Relaxed structures: MgCl2 on SbI3

In the stack, the two sheets are strained by up to about 3% to share a cell.

The stack (Cl26I18Mg13Sb6), relaxed in r2SCAN+rVV10:
63
Lattice="12.9699 0 0 -6.485 11.2323 0 0 0 23.9285" pbc="T T F"
I 4.268 2.463 7.007
I 8.702 2.465 7.008
I -0.001 2.56 7.009
I -2.219 6.21 7.007
I 2.216 6.207 7.007
I 6.484 6.305 7.007
I -4.268 9.953 7.008
I 0.001 10.048 7.006
I 4.268 9.952 7.009
Sb 4.322 0.002 8.775
Sb 8.643 -0.001 8.776
Sb 2.163 3.748 8.774
Sb 10.806 3.743 8.775
Sb -4.322 7.486 8.776
Sb 4.326 7.489 8.777
I 6.484 1.185 10.549
I 2.222 1.275 10.533
I 10.749 1.286 10.539
I 0.007 4.933 10.538
I 4.273 5.024 10.545
I 6.478 8.668 10.544
I -2.219 8.764 10.548
I 2.213 8.771 10.548
I 8.7 5.026 10.55
Cl 11.29 0.741 14.18
Cl 1.8 1.613 14.187
Cl 5.299 2.481 14.166
Cl 8.791 3.334 14.167
Cl -0.694 4.198 14.181
Cl 2.798 5.063 14.174
Cl 6.297 5.931 14.167
Cl -3.185 6.799 14.168
Cl 0.308 7.657 14.163
Cl 3.808 8.517 14.175
Cl 7.296 9.389 14.177
Cl -2.185 10.257 14.176
Cl 1.309 11.111 14.168
Mg 0.309 0.168 15.556
Mg 3.811 1.042 15.553
Mg 7.306 1.894 15.554
Mg 10.788 2.759 15.558
Mg 1.304 3.625 15.555
Mg 4.8 4.488 15.559
Mg 8.298 5.356 15.555
Mg -1.19 6.223 15.55
Mg 2.311 7.075 15.56
Mg 5.8 7.939 15.563
Mg -3.69 8.816 15.56
Mg -0.198 9.673 15.566
Mg 3.302 10.536 15.552
Cl 5.8 0.462 16.938
Cl 9.291 1.32 16.937
Cl -0.19 2.185 16.939
Cl 3.305 3.051 16.937
Cl 6.797 3.914 16.934
Cl -2.685 4.78 16.935
Cl 0.807 5.643 16.935
Cl 4.303 6.504 16.938
Cl 7.792 7.37 16.939
Cl -1.688 8.235 16.936
Cl 1.806 9.094 16.936
Cl 5.297 9.96 16.937
Cl -4.18 10.829 16.937
